Relaxed structures from a DFT study of MoCp2Cl2 adsorbed on Mo(110)

They can include metastable forms and reference structures, such as a clean host or a free molecule. Learned potentials proposed many of the starting structures, and made any amorphous part.

A slab (C10Cl2H10Mo101), relaxed in rev-vdW-DF2 with the first 50 atoms held:
123
Lattice="13.6343 0 0 -4.5448 12.8545 0 0 0 27.5" pbc="T T F"
Mo 0 0 6
Mo 2.727 0 6
Mo 5.454 0 6
Mo 8.181 0 6
Mo 10.907 0 6
Mo -0.909 2.571 6
Mo 1.818 2.571 6
Mo 4.545 2.571 6
Mo 7.272 2.571 6
Mo 9.998 2.571 6
Mo -1.818 5.142 6
Mo 0.909 5.142 6
Mo 3.636 5.142 6
Mo 6.363 5.142 6
Mo 9.089 5.142 6
Mo -2.727 7.713 6
Mo 0 7.713 6
Mo 2.727 7.713 6
Mo 5.454 7.713 6
Mo 8.181 7.713 6
Mo -3.636 10.284 6
Mo -0.909 10.284 6
Mo 1.818 10.284 6
Mo 4.545 10.284 6
Mo 7.272 10.284 6
Mo 0.909 1.286 8.226
Mo 3.636 1.286 8.226
Mo 6.363 1.286 8.226
Mo 9.089 1.286 8.226
Mo 11.816 1.286 8.226
Mo 0 3.856 8.226
Mo 2.727 3.856 8.226
Mo 5.454 3.856 8.226
Mo 8.181 3.856 8.226
Mo 10.907 3.856 8.226
Mo -0.909 6.427 8.226
Mo 1.818 6.427 8.226
Mo 4.545 6.427 8.226
Mo 7.272 6.427 8.226
Mo 9.999 6.427 8.226
Mo -1.818 8.998 8.226
Mo 0.909 8.998 8.226
Mo 3.636 8.998 8.226
Mo 6.363 8.998 8.226
Mo 9.089 8.998 8.226
Mo -2.727 11.569 8.226
Mo 0 11.569 8.226
Mo 2.727 11.569 8.226
Mo 5.454 11.569 8.226
Mo 8.181 11.569 8.226
Mo 1.807 2.564 10.442
Mo 4.531 2.568 10.443
Mo 12.728 2.558 10.439
Mo 5.47 7.71 10.448
Mo 8.18 7.715 10.444
Mo 10.901 7.713 10.436
Mo -0.91 10.28 10.448
Mo 4.544 10.295 10.441
Mo -1.814 12.84 10.441
Mo 5.46 -0.001 10.453
Mo 10.907 0.002 10.459
Mo 7.266 2.568 10.453
Mo 9.999 2.575 10.455
Mo -1.802 5.139 10.454
Mo 0.911 5.135 10.478
Mo 6.356 5.138 10.467
Mo 9.08 5.149 10.454
Mo 3.625 5.151 10.508
Mo 0.015 7.698 10.479
Mo 2.744 7.712 10.461
Mo 1.821 10.279 10.458
Mo 7.266 10.291 10.462
Mo 9.993 10.283 10.457
Mo 3.64 12.851 10.452
Mo 9.087 12.851 10.459
Mo 10.932 3.832 12.54
Mo 3.662 1.248 12.585
Mo 6.403 1.247 12.569
Mo 0.903 1.306 12.577
Mo 9.091 1.276 12.595
Mo 11.821 1.281 12.605
Mo 0.05 3.837 12.632
Mo 4.577 6.436 12.647
Mo 10.025 6.432 12.56
Mo -1.008 6.497 12.606
Mo -1.825 9.018 12.595
Mo 0.846 9.042 12.572
Mo 3.598 9.011 12.599
Mo 6.375 9.045 12.551
Mo 9.107 9.037 12.567
Mo -2.705 11.587 12.594
Mo -0.002 11.577 12.609
Mo 2.739 11.559 12.602
Mo 5.453 11.582 12.603
Mo 8.179 11.596 12.594
Mo 2.75 3.813 12.679
Mo 8.183 3.805 12.658
Mo 5.484 3.869 12.722
Mo 7.35 6.492 12.727
Mo 1.843 6.36 12.793
H 4.067 2.816 13.691
C 6.842 4.377 14.549
C 5.818 5.524 14.5
Cl 0.064 5.53 14.554
C 8.148 5.074 14.679
Cl 3.176 7.532 14.71
Mo 3.748 5.109 14.817
C 6.543 6.746 14.886
H 9.053 4.567 15.037
C 7.931 6.467 15
H 6.655 3.548 15.246
H 6.062 7.663 15.232
H 8.69 7.128 15.417
H 1.891 2.828 15.677
H 4.546 2.348 15.908
C 2.626 3.51 16.094
C 4.032 3.252 16.23
C 2.367 4.789 16.673
H 1.399 5.27 16.767
C 4.619 4.357 16.908
H 5.673 4.474 17.146
C 3.605 5.308 17.167
H 3.747 6.278 17.637

A slab (C10Cl2H10Mo101, net moment 1.2 μB), relaxed in rev-vdW-DF2 with the first 50 atoms held:
123
Lattice="13.6343 0 0 -4.5448 12.8545 0 0 0 27.5" pbc="T T F"
Mo 0 0 6
Mo 2.727 0 6
Mo 5.454 0 6
Mo 8.181 0 6
Mo 10.907 0 6
Mo -0.909 2.571 6
Mo 1.818 2.571 6
Mo 4.545 2.571 6
Mo 7.272 2.571 6
Mo 9.998 2.571 6
Mo -1.818 5.142 6
Mo 0.909 5.142 6
Mo 3.636 5.142 6
Mo 6.363 5.142 6
Mo 9.089 5.142 6
Mo -2.727 7.713 6
Mo 0 7.713 6
Mo 2.727 7.713 6
Mo 5.454 7.713 6
Mo 8.181 7.713 6
Mo -3.636 10.284 6
Mo -0.909 10.284 6
Mo 1.818 10.284 6
Mo 4.545 10.284 6
Mo 7.272 10.284 6
Mo 0.909 1.286 8.226
Mo 3.636 1.286 8.226
Mo 6.363 1.286 8.226
Mo 9.089 1.286 8.226
Mo 11.816 1.286 8.226
Mo 0 3.856 8.226
Mo 2.727 3.856 8.226
Mo 5.454 3.856 8.226
Mo 8.181 3.856 8.226
Mo 10.907 3.856 8.226
Mo -0.909 6.427 8.226
Mo 1.818 6.427 8.226
Mo 4.545 6.427 8.226
Mo 7.272 6.427 8.226
Mo 9.999 6.427 8.226
Mo -1.818 8.998 8.226
Mo 0.909 8.998 8.226
Mo 3.636 8.998 8.226
Mo 6.363 8.998 8.226
Mo 9.089 8.998 8.226
Mo -2.727 11.569 8.226
Mo 0 11.569 8.226
Mo 2.727 11.569 8.226
Mo 5.454 11.569 8.226
Mo 8.181 11.569 8.226
Mo 4.548 2.574 10.438
Mo 6.367 5.155 10.444
Mo 1.816 10.289 10.447
Mo -1.83 12.842 10.439
Mo 5.451 0.011 10.463
Mo 8.177 0.002 10.455
Mo 10.902 0 10.462
Mo 13.625 0.005 10.465
Mo 1.823 2.552 10.454
Mo 7.273 2.572 10.457
Mo 9.997 2.571 10.456
Mo 12.721 2.574 10.457
Mo -1.819 5.144 10.453
Mo 0.92 5.138 10.463
Mo 3.639 5.145 10.465
Mo 9.088 5.138 10.456
Mo -2.725 7.712 10.459
Mo 0.004 7.707 10.455
Mo 2.725 7.711 10.471
Mo 5.46 7.719 10.453
Mo 8.181 7.711 10.459
Mo -0.906 10.286 10.453
Mo 4.54 10.283 10.466
Mo 7.271 10.285 10.464
Mo 9.997 10.282 10.461
Mo 0.884 1.288 12.601
Mo 6.371 1.283 12.625
Mo 9.078 1.294 12.598
Mo 11.81 1.29 12.606
Mo 2.709 3.843 12.611
Mo 5.446 3.835 12.609
Mo -0.034 3.874 12.572
Mo 8.18 3.862 12.587
Mo 10.905 3.862 12.602
Mo -0.904 6.429 12.603
Mo 4.567 6.442 12.615
Mo 7.263 6.425 12.591
Mo 10.002 6.43 12.596
Mo -1.818 8.986 12.596
Mo 0.899 9.018 12.591
Mo 3.635 9.036 12.577
Mo 6.387 9.011 12.591
Mo 9.089 8.995 12.603
Mo -2.736 11.544 12.571
Mo -0.001 11.551 12.594
Mo 2.711 11.581 12.592
Mo 5.46 11.582 12.6
Mo 8.172 11.578 12.602
Mo 3.615 1.218 12.687
Mo 1.799 6.49 12.655
H 2.095 4.224 14.467
C 4.942 2.244 14.599
C 4.37 3.64 14.579
C 2.611 2.056 14.798
C 3.843 1.326 14.894
C 2.903 3.517 14.912
Cl 3.221 6.644 14.855
H 4.965 4.477 15.015
H 5.923 2.062 15.064
H 1.663 1.638 15.161
H 3.97 0.37 15.399
H 0.721 3.269 16.607
Mo 3.428 4.754 16.601
H 0.643 5.935 16.801
Cl 5.595 5.516 17.14
C 1.353 3.869 17.258
C 1.302 5.279 17.367
C 2.405 3.378 18.096
H 2.674 2.336 18.247
C 2.298 5.698 18.308
H 2.497 6.72 18.618
C 2.973 4.516 18.764
H 3.798 4.491 19.471

A slab (C10Cl2H10Mo101, net moment 1.1 μB), relaxed in rev-vdW-DF2 with the first 50 atoms held:
123
Lattice="13.6343 0 0 -4.5448 12.8545 0 0 0 27.5" pbc="T T F"
Mo 0 0 6
Mo 2.727 0 6
Mo 5.454 0 6
Mo 8.181 0 6
Mo 10.907 0 6
Mo -0.909 2.571 6
Mo 1.818 2.571 6
Mo 4.545 2.571 6
Mo 7.272 2.571 6
Mo 9.998 2.571 6
Mo -1.818 5.142 6
Mo 0.909 5.142 6
Mo 3.636 5.142 6
Mo 6.363 5.142 6
Mo 9.089 5.142 6
Mo -2.727 7.713 6
Mo 0 7.713 6
Mo 2.727 7.713 6
Mo 5.454 7.713 6
Mo 8.181 7.713 6
Mo -3.636 10.284 6
Mo -0.909 10.284 6
Mo 1.818 10.284 6
Mo 4.545 10.284 6
Mo 7.272 10.284 6
Mo 0.909 1.286 8.226
Mo 3.636 1.286 8.226
Mo 6.363 1.286 8.226
Mo 9.089 1.286 8.226
Mo 11.816 1.286 8.226
Mo 0 3.856 8.226
Mo 2.727 3.856 8.226
Mo 5.454 3.856 8.226
Mo 8.181 3.856 8.226
Mo 10.907 3.856 8.226
Mo -0.909 6.427 8.226
Mo 1.818 6.427 8.226
Mo 4.545 6.427 8.226
Mo 7.272 6.427 8.226
Mo 9.999 6.427 8.226
Mo -1.818 8.998 8.226
Mo 0.909 8.998 8.226
Mo 3.636 8.998 8.226
Mo 6.363 8.998 8.226
Mo 9.089 8.998 8.226
Mo -2.727 11.569 8.226
Mo 0 11.569 8.226
Mo 2.727 11.569 8.226
Mo 5.454 11.569 8.226
Mo 8.181 11.569 8.226
Mo 2.721 0.008 10.436
Mo 0.899 5.146 10.447
Mo 0.004 7.708 10.445
Mo 1.823 10.278 10.438
Mo 4.544 10.285 10.449
Mo 3.634 12.853 10.449
Mo -0.002 0.002 10.458
Mo 5.445 0.007 10.468
Mo 10.909 0.003 10.452
Mo -0.903 2.567 10.458
Mo 1.83 2.575 10.463
Mo 4.547 2.576 10.45
Mo 7.27 2.567 10.46
Mo 9.998 2.572 10.454
Mo 3.63 5.144 10.466
Mo 6.361 5.141 10.464
Mo 9.089 5.141 10.457
Mo 11.815 5.141 10.455
Mo 2.725 7.713 10.457
Mo 5.455 7.714 10.466
Mo 8.184 7.708 10.459
Mo 10.9 7.718 10.462
Mo -0.911 10.289 10.451
Mo 7.276 10.284 10.477
Mo 9.983 10.285 10.454
Mo 6.381 1.298 12.584
Mo 9.086 1.29 12.597
Mo 11.799 1.283 12.588
Mo -0.012 3.872 12.586
Mo 2.715 3.892 12.567
Mo 5.447 3.857 12.59
Mo 8.189 3.863 12.594
Mo 10.896 3.864 12.601
Mo -0.912 6.422 12.603
Mo 1.81 6.435 12.6
Mo 4.543 6.424 12.598
Mo 7.275 6.413 12.603
Mo 9.989 6.436 12.601
Mo -1.796 8.972 12.558
Mo 0.904 8.999 12.593
Mo 3.62 8.999 12.597
Mo 6.33 8.973 12.57
Mo -2.731 11.585 12.574
Mo 0.069 11.551 12.601
Mo 2.728 11.57 12.593
Mo 5.422 11.575 12.591
Mo 8.089 11.557 12.633
Mo 0.886 1.302 12.665
Mo 3.626 1.266 12.731
Mo 9.132 8.991 12.664
H -2.495 10.753 14.338
C 1.305 0.097 14.663
C -0.955 12.378 14.66
C 2.121 1.32 14.806
C 3.516 0.952 14.924
Cl 8.486 10.263 14.86
C -2.315 11.789 14.858
H 0.273 0.078 15.038
H -0.05 11.817 14.968
H 1.722 2.232 15.251
H 4.257 1.527 15.477
H -2.821 8.234 16.009
H -0.683 9.824 15.966
Mo -3.425 11.158 16.615
C -1.457 9.841 16.733
C -2.585 8.992 16.756
Cl 8.57 12.514 17.559
C -1.543 10.761 17.826
C 10.241 9.339 17.892
H -0.811 11.522 18.082
H 9.326 8.841 18.201
C -2.73 10.427 18.567
H -3.078 10.923 19.469

A slab (C10Cl2H10Mo101, net moment 1.2 μB), relaxed in rev-vdW-DF2 with the first 50 atoms held:
123
Lattice="13.6343 0 0 -4.5448 12.8545 0 0 0 27.5" pbc="T T F"
Mo 0 0 6
Mo 2.727 0 6
Mo 5.454 0 6
Mo 8.181 0 6
Mo 10.907 0 6
Mo -0.909 2.571 6
Mo 1.818 2.571 6
Mo 4.545 2.571 6
Mo 7.272 2.571 6
Mo 9.998 2.571 6
Mo -1.818 5.142 6
Mo 0.909 5.142 6
Mo 3.636 5.142 6
Mo 6.363 5.142 6
Mo 9.089 5.142 6
Mo -2.727 7.713 6
Mo 0 7.713 6
Mo 2.727 7.713 6
Mo 5.454 7.713 6
Mo 8.181 7.713 6
Mo -3.636 10.284 6
Mo -0.909 10.284 6
Mo 1.818 10.284 6
Mo 4.545 10.284 6
Mo 7.272 10.284 6
Mo 0.909 1.286 8.226
Mo 3.636 1.286 8.226
Mo 6.363 1.286 8.226
Mo 9.089 1.286 8.226
Mo 11.816 1.286 8.226
Mo 0 3.856 8.226
Mo 2.727 3.856 8.226
Mo 5.454 3.856 8.226
Mo 8.181 3.856 8.226
Mo 10.907 3.856 8.226
Mo -0.909 6.427 8.226
Mo 1.818 6.427 8.226
Mo 4.545 6.427 8.226
Mo 7.272 6.427 8.226
Mo 9.999 6.427 8.226
Mo -1.818 8.998 8.226
Mo 0.909 8.998 8.226
Mo 3.636 8.998 8.226
Mo 6.363 8.998 8.226
Mo 9.089 8.998 8.226
Mo -2.727 11.569 8.226
Mo 0 11.569 8.226
Mo 2.727 11.569 8.226
Mo 5.454 11.569 8.226
Mo 8.181 11.569 8.226
Mo -0.911 2.576 10.447
Mo 9.077 5.129 10.439
Mo -2.724 7.716 10.438
Mo -0.904 10.297 10.444
Mo 2.733 0.006 10.454
Mo 5.454 -0.001 10.459
Mo 8.183 0 10.459
Mo 1.813 2.57 10.466
Mo 4.544 2.572 10.464
Mo 7.271 2.569 10.461
Mo 10.002 2.573 10.453
Mo 0.906 5.144 10.455
Mo 3.631 5.142 10.462
Mo 6.354 5.146 10.464
Mo -1.821 5.153 10.463
Mo 0.002 7.714 10.456
Mo 2.726 7.713 10.456
Mo 5.449 7.716 10.457
Mo 8.186 7.694 10.454
Mo -3.632 10.287 10.465
Mo 1.816 10.28 10.456
Mo 4.543 10.286 10.453
Mo 7.283 10.28 10.462
Mo 6.367 12.848 10.455
Mo 9.088 12.853 10.471
Mo 0.909 1.323 12.577
Mo 3.66 1.299 12.591
Mo 6.362 1.283 12.603
Mo 9.089 1.273 12.596
Mo 11.807 1.305 12.591
Mo 8.171 3.831 12.571
Mo 10.907 3.838 12.594
Mo -0.016 3.868 12.592
Mo 2.733 3.869 12.6
Mo 5.445 3.865 12.602
Mo -0.9 6.425 12.624
Mo 1.806 6.436 12.598
Mo 4.539 6.432 12.605
Mo 7.246 6.429 12.601
Mo -1.825 8.977 12.609
Mo 0.908 9.004 12.587
Mo 3.633 9.003 12.603
Mo 6.328 9.016 12.571
Mo 9.071 8.985 12.61
Mo -2.704 11.584 12.616
Mo -0.009 11.567 12.591
Mo 2.731 11.572 12.595
Mo 5.458 11.571 12.603
Mo 9.977 6.36 12.687
Mo 8.162 11.632 12.655
H 8.462 9.367 14.467
C -2.329 7.383 14.599
C -2.897 8.779 14.58
C 8.975 7.198 14.799
C 10.205 6.467 14.895
C 9.269 8.659 14.911
Cl -4.049 11.785 14.856
H -2.301 9.616 15.014
H -1.347 7.198 15.063
H 8.025 6.783 15.162
H 10.331 5.509 15.397
H 7.08 8.446 16.601
Mo 9.804 9.893 16.599
H 7.037 11.107 16.851
Cl -1.663 10.661 17.129
C 7.726 9.024 17.259
C 7.692 10.432 17.398
C 8.779 8.504 18.078
H 9.037 7.456 18.204
C 8.7 10.819 18.338
H 8.916 11.833 18.664
C 9.367 9.621 18.764
H 10.197 9.573 19.462

A slab (C10Cl2H10Mo101), relaxed in rev-vdW-DF2 with the first 50 atoms held:
123
Lattice="13.6343 0 0 -4.5448 12.8545 0 0 0 27.5" pbc="T T F"
Mo 0 0 6
Mo 2.727 0 6
Mo 5.454 0 6
Mo 8.181 0 6
Mo 10.907 0 6
Mo -0.909 2.571 6
Mo 1.818 2.571 6
Mo 4.545 2.571 6
Mo 7.272 2.571 6
Mo 9.998 2.571 6
Mo -1.818 5.142 6
Mo 0.909 5.142 6
Mo 3.636 5.142 6
Mo 6.363 5.142 6
Mo 9.089 5.142 6
Mo -2.727 7.713 6
Mo 0 7.713 6
Mo 2.727 7.713 6
Mo 5.454 7.713 6
Mo 8.181 7.713 6
Mo -3.636 10.284 6
Mo -0.909 10.284 6
Mo 1.818 10.284 6
Mo 4.545 10.284 6
Mo 7.272 10.284 6
Mo 0.909 1.286 8.226
Mo 3.636 1.286 8.226
Mo 6.363 1.286 8.226
Mo 9.089 1.286 8.226
Mo 11.816 1.286 8.226
Mo 0 3.856 8.226
Mo 2.727 3.856 8.226
Mo 5.454 3.856 8.226
Mo 8.181 3.856 8.226
Mo 10.907 3.856 8.226
Mo -0.909 6.427 8.226
Mo 1.818 6.427 8.226
Mo 4.545 6.427 8.226
Mo 7.272 6.427 8.226
Mo 9.999 6.427 8.226
Mo -1.818 8.998 8.226
Mo 0.909 8.998 8.226
Mo 3.636 8.998 8.226
Mo 6.363 8.998 8.226
Mo 9.089 8.998 8.226
Mo -2.727 11.569 8.226
Mo 0 11.569 8.226
Mo 2.727 11.569 8.226
Mo 5.454 11.569 8.226
Mo 8.181 11.569 8.226
Mo 0.014 0.015 10.436
Mo 2.733 0.007 10.447
Mo 5.442 7.692 10.419
Mo 1.819 10.285 10.442
Mo 4.545 10.272 10.438
Mo 5.459 0 10.455
Mo 1.817 2.576 10.457
Mo 4.545 2.571 10.462
Mo 7.276 2.57 10.459
Mo 9.999 2.576 10.458
Mo 12.714 2.573 10.465
Mo 0.903 5.14 10.457
Mo 3.631 5.142 10.461
Mo 6.365 5.136 10.456
Mo 9.093 5.142 10.453
Mo 11.799 5.156 10.466
Mo -0.012 7.715 10.456
Mo 2.721 7.714 10.455
Mo 8.187 7.701 10.453
Mo 10.895 7.718 10.465
Mo -0.913 10.277 10.454
Mo 7.266 10.284 10.462
Mo 9.989 10.283 10.483
Mo 3.657 12.845 10.469
Mo 6.367 12.853 10.471
Mo 0.942 1.317 12.57
Mo 3.643 1.309 12.591
Mo 6.363 1.301 12.602
Mo 9.077 1.303 12.605
Mo 11.795 1.3 12.619
Mo 5.439 3.842 12.605
Mo 8.174 3.838 12.594
Mo -0.005 3.862 12.593
Mo 2.735 3.874 12.609
Mo 10.902 3.876 12.592
Mo -0.908 6.446 12.591
Mo 1.811 6.417 12.599
Mo 4.541 6.427 12.568
Mo 7.242 6.38 12.551
Mo -1.752 9.011 12.627
Mo 0.927 9.009 12.583
Mo 3.594 8.993 12.572
Mo 6.355 9.01 12.574
Mo -2.696 11.604 12.585
Mo 0.05 11.601 12.568
Mo 2.735 11.569 12.597
Mo 8.195 11.689 12.635
Mo 10.009 6.442 12.719
Mo 9.005 8.964 12.664
Mo 5.397 11.548 12.786
H 9.258 11.295 14.321
C 7.569 9.692 14.417
C 6.066 10.02 14.578
Cl -2.188 10.134 14.814
C 8.251 10.984 14.792
C 5.925 11.444 14.936
C 7.254 12.042 14.899
Cl 9.746 6.912 15.141
H 5.429 9.302 15.109
H 12.008 0.164 15.346
H 7.688 8.777 15.269
H 5.144 11.789 15.616
Mo 9.292 9.321 15.853
H 7.262 10.57 17.519
H -3.893 11.723 17.537
C 8.212 10.047 17.602
C 9.524 10.662 17.623
C 8.39 8.628 17.8
H 7.607 7.879 17.878
C -3.153 9.622 17.858
H -2.073 9.745 17.891
C 9.793 8.394 17.956
H 10.261 7.417 18.058

A slab (Mo100), relaxed in rev-vdW-DF2 with the first 50 atoms held:
100
Lattice="13.6343 0 0 -4.5448 12.8545 0 0 0 20" pbc="T T F"
Mo 0 0 6
Mo 2.727 0 6
Mo 5.454 0 6
Mo 8.181 0 6
Mo 10.907 0 6
Mo -0.909 2.571 6
Mo 1.818 2.571 6
Mo 4.545 2.571 6
Mo 7.272 2.571 6
Mo 9.998 2.571 6
Mo -1.818 5.142 6
Mo 0.909 5.142 6
Mo 3.636 5.142 6
Mo 6.363 5.142 6
Mo 9.089 5.142 6
Mo -2.727 7.713 6
Mo 0 7.713 6
Mo 2.727 7.713 6
Mo 5.454 7.713 6
Mo 8.181 7.713 6
Mo -3.636 10.284 6
Mo -0.909 10.284 6
Mo 1.818 10.284 6
Mo 4.545 10.284 6
Mo 7.272 10.284 6
Mo 0.909 1.286 8.226
Mo 3.636 1.286 8.226
Mo 6.363 1.286 8.226
Mo 9.089 1.286 8.226
Mo 11.816 1.286 8.226
Mo 0 3.856 8.226
Mo 2.727 3.856 8.226
Mo 5.454 3.856 8.226
Mo 8.181 3.856 8.226
Mo 10.907 3.856 8.226
Mo -0.909 6.427 8.226
Mo 1.818 6.427 8.226
Mo 4.545 6.427 8.226
Mo 7.272 6.427 8.226
Mo 9.999 6.427 8.226
Mo -1.818 8.998 8.226
Mo 0.909 8.998 8.226
Mo 3.636 8.998 8.226
Mo 6.363 8.998 8.226
Mo 9.089 8.998 8.226
Mo -2.727 11.569 8.226
Mo 0 11.569 8.226
Mo 2.727 11.569 8.226
Mo 5.454 11.569 8.226
Mo 8.181 11.569 8.226
Mo 0 0 10.457
Mo 2.727 0 10.457
Mo 5.454 0 10.457
Mo 8.181 0 10.458
Mo 10.907 0 10.457
Mo -0.909 2.571 10.458
Mo 1.818 2.571 10.457
Mo 4.545 2.571 10.458
Mo 7.272 2.571 10.457
Mo 9.998 2.571 10.457
Mo -1.818 5.142 10.458
Mo 0.909 5.142 10.457
Mo 3.636 5.142 10.457
Mo 6.363 5.142 10.457
Mo 9.089 5.142 10.458
Mo -2.727 7.713 10.457
Mo 0 7.713 10.457
Mo 2.727 7.713 10.458
Mo 5.454 7.713 10.458
Mo 8.181 7.713 10.457
Mo -3.636 10.284 10.457
Mo -0.909 10.284 10.457
Mo 1.818 10.284 10.457
Mo 4.545 10.284 10.457
Mo 7.272 10.284 10.457
Mo 0.909 1.286 12.593
Mo 3.636 1.285 12.593
Mo 6.363 1.285 12.593
Mo 9.09 1.285 12.593
Mo 11.816 1.286 12.593
Mo 0 3.857 12.593
Mo 2.727 3.856 12.593
Mo 5.454 3.856 12.593
Mo 8.181 3.856 12.593
Mo 10.908 3.856 12.593
Mo -0.909 6.427 12.593
Mo 1.818 6.427 12.593
Mo 4.545 6.427 12.593
Mo 7.272 6.427 12.593
Mo 9.998 6.427 12.593
Mo -1.818 8.998 12.593
Mo 0.909 8.998 12.593
Mo 3.636 8.998 12.593
Mo 6.362 8.998 12.593
Mo 9.089 8.998 12.593
Mo -2.727 11.569 12.593
Mo 0.001 11.569 12.593
Mo 2.727 11.569 12.593
Mo 5.454 11.569 12.593
Mo 8.181 11.569 12.593
